Relaxed crystal structures

Mn5GaN2 (Cmmm), relaxed in r2SCAN:
{"group": "Cmmm", "cell": {"a": 4.012, "b": 11.99, "c": 3.974}, "sites": [["Ga", "2a", 0, 0, 0], ["Mn", "2c", 0.5, 0, 0.5], ["Mn", "4j", 0, 0.1633, 0.5], ["Mn", "4i", 0, 0.34, 0], ["N", "4j", 0, 0.3361, 0.5]]}

Mn5CoN2 (Cmmm), relaxed in r2SCAN:
{"group": "Cmmm", "cell": {"a": 4.036, "b": 11.552, "c": 3.967}, "sites": [["Co", "2a", 0, 0, 0], ["Mn", "2c", 0.5, 0, 0.5], ["Mn", "4j", 0, 0.1508, 0.5], ["Mn", "4i", 0, 0.3502, 0], ["N", "4j", 0, 0.3341, 0.5]]}

Mn5FeN2 (Cmmm), relaxed in r2SCAN:
{"group": "Cmmm", "cell": {"a": 4.02, "b": 11.754, "c": 3.958}, "sites": [["Fe", "2a", 0, 0, 0], ["Mn", "2c", 0.5, 0, 0.5], ["Mn", "4j", 0, 0.1554, 0.5], ["Mn", "4i", 0, 0.344, 0], ["N", "4j", 0, 0.335, 0.5]]}

Mn5FeN2 (Cmmm), relaxed in r2SCAN:
{"group": "Cmmm", "cell": {"a": 4.003, "b": 11.882, "c": 3.946}, "sites": [["Mn", "2a", 0, 0, 0], ["Fe", "2c", 0.5, 0, 0.5], ["Mn", "4j", 0, 0.1636, 0.5], ["Mn", "4i", 0, 0.3435, 0], ["N", "4j", 0, 0.3381, 0.5]]}

CrMn5N2 (Cmmm), relaxed in r2SCAN:
{"group": "Cmmm", "cell": {"a": 4.051, "b": 11.962, "c": 3.939}, "sites": [["Mn", "2a", 0, 0, 0], ["Cr", "2c", 0.5, 0, 0.5], ["Mn", "4j", 0, 0.163, 0.5], ["Mn", "4i", 0, 0.3439, 0], ["N", "4j", 0, 0.3365, 0.5]]}

Mn5RuN2 (Cmmm), relaxed in r2SCAN:
{"group": "Cmmm", "cell": {"a": 4.046, "b": 11.906, "c": 3.955}, "sites": [["Ru", "2a", 0, 0, 0], ["Mn", "2c", 0.5, 0, 0.5], ["Mn", "4j", 0, 0.1574, 0.5], ["Mn", "4i", 0, 0.3447, 0], ["N", "4j", 0, 0.3362, 0.5]]}

Mn5OsN2 (Cmmm), relaxed in r2SCAN:
{"group": "Cmmm", "cell": {"a": 4.039, "b": 11.871, "c": 3.955}, "sites": [["Os", "2a", 0, 0, 0], ["Mn", "2c", 0.5, 0, 0.5], ["Mn", "4j", 0, 0.156, 0.5], ["Mn", "4i", 0, 0.3464, 0], ["N", "4j", 0, 0.3351, 0.5]]}

Mn5Co2N (Cmmm), relaxed in r2SCAN:
{"group": "Cmmm", "cell": {"a": 4.108, "b": 22.751, "c": 4.078}, "sites": [["Mn", "2a", 0, 0, 0], ["Mn", "2c", 0.5, 0, 0.5], ["Co", "4j", 0, 0.064, 0.5], ["Co", "4i", 0, 0.436, 0], ["Mn", "4i", 0, 0.1245, 0], ["Mn", "4j", 0, 0.3782, 0.5], ["Mn", "4j", 0, 0.2035, 0.5], ["Mn", "4i", 0, 0.3, 0], ["N", "4j", 0, 0.2926, 0.5]]}

Mn5Ga2N (Cmmm), relaxed in r2SCAN:
{"group": "Cmmm", "cell": {"a": 4.002, "b": 26.201, "c": 3.946}, "sites": [["Mn", "2a", 0, 0, 0], ["Mn", "2c", 0.5, 0, 0.5], ["Ga", "4j", 0, 0.0685, 0.5], ["Ga", "4i", 0, 0.431, 0], ["Mn", "4i", 0, 0.1354, 0], ["Mn", "4j", 0, 0.365, 0.5], ["Mn", "4j", 0, 0.2104, 0.5], ["Mn", "4i", 0, 0.2928, 0], ["N", "4j", 0, 0.2915, 0.5]]}
